Relaxed structures from a DFT study of atomic I adsorbed on Si-terminated C54-TiSi2(111) precovered with 17.6 Ti per nm²

They can include metastable forms and reference structures, such as a clean host or a free molecule. Learned potentials proposed many of the starting structures, and made any amorphous part.

A slab (ISi48Ti48, net moment 4.6 μB), relaxed in rev-vdW-DF2 with the first 30 atoms held:
97
Lattice="11.8869 0 0 -3.2621 11.4608 0 0 0 25" pbc="T T F"
Si 0.07 2.651 6
Si 6.014 2.651 6
Si 2.945 6.471 6
Si 8.889 6.471 6
Si -0.123 10.292 6
Si 5.82 10.292 6
Si 3.042 1.896 6.934
Si 8.986 1.896 6.934
Si -0.026 5.716 6.934
Si 5.917 5.716 6.934
Si 2.849 9.536 6.934
Si 8.792 9.536 6.934
Ti 5.072 0.384 7.256
Ti 11.016 0.384 7.256
Ti 2.004 4.204 7.256
Ti 7.947 4.204 7.256
Ti -1.065 8.024 7.256
Ti 4.879 8.024 7.256
Ti -0.968 3.448 8.19
Ti 4.975 3.448 8.19
Ti 1.907 7.269 8.19
Ti 7.85 7.269 8.19
Ti -1.162 11.089 8.19
Ti 4.782 11.089 8.19
Si 1.062 1.936 8.512
Si 7.005 1.936 8.512
Si 3.937 5.757 8.512
Si 9.88 5.757 8.512
Si 0.868 9.577 8.512
Si 6.812 9.577 8.512
Si 4.023 1.17 9.436
Si 9.965 1.169 9.434
Si 0.955 4.993 9.431
Si 6.896 4.994 9.43
Si -2.116 8.812 9.431
Si 3.829 8.815 9.433
Si 2.955 3.415 9.717
Si 8.9 3.415 9.714
Si -0.111 7.239 9.716
Si 5.828 7.24 9.719
Si 2.764 11.059 9.726
Si 8.706 11.058 9.719
Si -0.077 2.702 10.729
Si 5.869 2.697 10.726
Si 2.801 6.523 10.725
Si 8.74 6.522 10.722
Si -0.266 10.341 10.732
Si 5.666 10.342 10.738
Ti 1.967 1.206 11.009
Ti 7.915 1.207 11.021
Ti -1.1 5.03 11.007
Ti 4.845 5.025 11.008
Ti 7.718 8.848 11.008
Ti 1.78 8.85 11.017
Ti 7.809 4.185 11.845
Ti -1.202 8.002 11.848
Ti 4.934 0.365 11.865
Ti 10.881 0.363 11.856
Ti 1.866 4.185 11.853
Ti 4.737 8.012 11.86
Si 4.007 2.713 12.344
Si 9.948 2.704 12.347
Si 0.947 6.535 12.347
Si 6.884 6.53 12.343
Si -2.125 10.347 12.35
Si 3.809 10.373 12.397
Si 0.669 2.083 13.29
Si 6.616 2.056 13.293
Si 3.547 5.898 13.28
Si 9.481 5.899 13.278
Si 0.49 9.722 13.308
Si 6.423 9.719 13.283
Ti 2.797 0.666 13.614
Ti -0.276 4.484 13.609
Ti 5.678 4.48 13.615
Ti 2.615 8.297 13.639
Ti 8.55 8.305 13.617
Ti 8.761 0.66 13.656
Ti 2.592 3.58 14.319
Ti 8.537 3.589 14.306
Ti -0.492 7.383 14.311
Ti 5.476 7.386 14.317
Ti 8.348 11.222 14.324
Ti 2.376 11.218 14.402
Ti 1.573 6.019 14.95
Ti 4.644 2.229 14.951
Ti 10.586 2.211 14.963
Ti 7.521 6.016 14.954
Ti -1.494 9.829 14.957
Ti 4.485 9.815 14.988
Ti 1.476 1.403 15.698
Ti 7.417 1.485 15.731
Ti 4.332 5.235 15.695
Ti 10.282 5.224 15.694
Ti 1.224 8.979 15.73
Ti 7.228 9.042 15.683
I 2.973 10.743 17.32

A slab (ISi48Ti48, net moment 3.8 μB), relaxed in rev-vdW-DF2 with the first 30 atoms held:
97
Lattice="11.8869 0 0 -3.2621 11.4608 0 0 0 25" pbc="T T F"
Si 0.07 2.651 6
Si 6.014 2.651 6
Si 2.945 6.471 6
Si 8.889 6.471 6
Si -0.123 10.292 6
Si 5.82 10.292 6
Si 3.042 1.896 6.934
Si 8.986 1.896 6.934
Si -0.026 5.716 6.934
Si 5.917 5.716 6.934
Si 2.849 9.536 6.934
Si 8.792 9.536 6.934
Ti 5.072 0.384 7.256
Ti 11.016 0.384 7.256
Ti 2.004 4.204 7.256
Ti 7.947 4.204 7.256
Ti -1.065 8.024 7.256
Ti 4.879 8.024 7.256
Ti -0.968 3.448 8.19
Ti 4.975 3.448 8.19
Ti 1.907 7.269 8.19
Ti 7.85 7.269 8.19
Ti -1.162 11.089 8.19
Ti 4.782 11.089 8.19
Si 1.062 1.936 8.512
Si 7.005 1.936 8.512
Si 3.937 5.757 8.512
Si 9.88 5.757 8.512
Si 0.868 9.577 8.512
Si 6.812 9.577 8.512
Si 4.022 1.172 9.432
Si 9.966 1.171 9.432
Si 0.953 4.995 9.431
Si 6.897 4.997 9.429
Si -2.115 8.812 9.434
Si 3.828 8.813 9.432
Si 2.954 3.416 9.713
Si 8.896 3.417 9.712
Si -0.115 7.241 9.721
Si 5.83 7.241 9.719
Si 2.762 11.057 9.717
Si 8.704 11.058 9.719
Si -0.076 2.706 10.731
Si 5.866 2.703 10.72
Si 2.799 6.524 10.723
Si 8.739 6.525 10.732
Si -0.273 10.337 10.729
Si 5.676 10.344 10.737
Ti 1.968 1.207 11.015
Ti 7.911 1.209 11.003
Ti -1.105 5.032 11.003
Ti 4.845 5.03 11.009
Ti 1.775 8.85 11.014
Ti 7.721 8.849 11.016
Ti 1.87 4.187 11.848
Ti 7.806 4.191 11.847
Ti 4.931 0.362 11.855
Ti 10.881 0.363 11.862
Ti -1.204 7.996 11.87
Ti 4.741 8.005 11.858
Si 4.011 2.709 12.34
Si 9.941 2.706 12.336
Si 3.805 10.347 12.346
Si 0.945 6.54 12.355
Si 6.886 6.535 12.36
Si -2.13 10.348 12.362
Si 0.656 2.099 13.302
Si 6.592 2.076 13.272
Si 3.543 5.915 13.283
Si 9.481 5.904 13.323
Si 0.462 9.728 13.297
Si 6.425 9.727 13.292
Ti 8.717 0.649 13.608
Ti 2.775 0.678 13.617
Ti -0.281 4.496 13.576
Ti 5.665 4.49 13.619
Ti 2.595 8.311 13.625
Ti 8.548 8.309 13.638
Ti 2.605 3.583 14.303
Ti 8.508 3.573 14.289
Ti 5.47 7.403 14.332
Ti 2.389 11.217 14.322
Ti 8.354 11.241 14.342
Ti -0.467 7.395 14.358
Ti 4.634 2.2 14.95
Ti 10.56 2.216 14.945
Ti 1.576 6.019 14.951
Ti 7.521 6.019 14.975
Ti 4.446 9.847 14.956
Ti -1.485 9.87 14.977
Ti 7.397 1.419 15.687
Ti 10.327 5.057 15.743
Ti 4.335 5.224 15.696
Ti 1.276 9.048 15.708
Ti 7.211 9.059 15.705
Ti 1.405 1.521 15.757
I -0.464 2.91 17.594

A slab (ISi48Ti48, net moment 4.9 μB), relaxed in rev-vdW-DF2 with the first 30 atoms held:
97
Lattice="11.8869 0 0 -3.2621 11.4608 0 0 0 25" pbc="T T F"
Si 0.07 2.651 6
Si 6.014 2.651 6
Si 2.945 6.471 6
Si 8.889 6.471 6
Si -0.123 10.292 6
Si 5.82 10.292 6
Si 3.042 1.896 6.934
Si 8.986 1.896 6.934
Si -0.026 5.716 6.934
Si 5.917 5.716 6.934
Si 2.849 9.536 6.934
Si 8.792 9.536 6.934
Ti 5.072 0.384 7.256
Ti 11.016 0.384 7.256
Ti 2.004 4.204 7.256
Ti 7.947 4.204 7.256
Ti -1.065 8.024 7.256
Ti 4.879 8.024 7.256
Ti -0.968 3.448 8.19
Ti 4.975 3.448 8.19
Ti 1.907 7.269 8.19
Ti 7.85 7.269 8.19
Ti -1.162 11.089 8.19
Ti 4.782 11.089 8.19
Si 1.062 1.936 8.512
Si 7.005 1.936 8.512
Si 3.937 5.757 8.512
Si 9.88 5.757 8.512
Si 0.868 9.577 8.512
Si 6.812 9.577 8.512
Si 4.021 1.173 9.431
Si 9.969 1.171 9.437
Si 0.951 4.991 9.433
Si 6.898 4.993 9.431
Si -2.117 8.812 9.432
Si 3.83 8.811 9.431
Si 2.955 3.421 9.718
Si 8.901 3.417 9.72
Si -0.115 7.238 9.718
Si 5.832 7.24 9.717
Si 2.76 11.055 9.712
Si 8.703 11.059 9.721
Si -0.081 2.701 10.735
Si 5.862 2.707 10.722
Si 2.798 6.521 10.729
Si 8.741 6.521 10.729
Si -0.27 10.343 10.73
Si 5.683 10.349 10.739
Ti 1.966 1.208 11.007
Ti 7.903 1.21 10.999
Ti -1.101 5.027 11.014
Ti 4.844 5.032 11.011
Ti 1.776 8.846 11.004
Ti 7.722 8.848 11.018
Ti 4.94 0.37 11.85
Ti 10.889 0.372 11.869
Ti 1.866 4.183 11.856
Ti 7.805 4.184 11.853
Ti -1.205 8 11.861
Ti 4.744 8.002 11.855
Si 4.006 2.716 12.348
Si 0.937 6.525 12.348
Si -2.141 10.341 12.346
Si 3.803 10.341 12.334
Si 9.948 2.714 12.363
Si 6.889 6.534 12.36
Si 0.674 2.076 13.323
Si 6.597 2.094 13.281
Si 3.54 5.904 13.288
Si 9.474 5.902 13.293
Si 0.483 9.711 13.267
Si 6.427 9.744 13.303
Ti 2.805 0.656 13.594
Ti 8.71 0.676 13.575
Ti -0.282 4.484 13.624
Ti 5.663 4.494 13.621
Ti 2.6 8.296 13.612
Ti 8.54 8.306 13.655
Ti 2.602 3.58 14.337
Ti 8.505 3.584 14.331
Ti -0.475 7.386 14.327
Ti 5.467 7.403 14.33
Ti 2.395 11.217 14.313
Ti 8.385 11.188 14.366
Ti -1.448 9.814 14.946
Ti 4.428 9.836 14.935
Ti 4.643 2.203 14.955
Ti 10.577 2.184 14.963
Ti 1.574 6.02 14.957
Ti 7.514 6.039 14.973
Ti 1.549 1.385 15.716
Ti 7.415 1.386 15.688
Ti 4.337 5.235 15.704
Ti 10.275 5.206 15.696
Ti 1.288 9.033 15.694
Ti 7.15 9.09 15.736
I 11.113 0.406 17.226
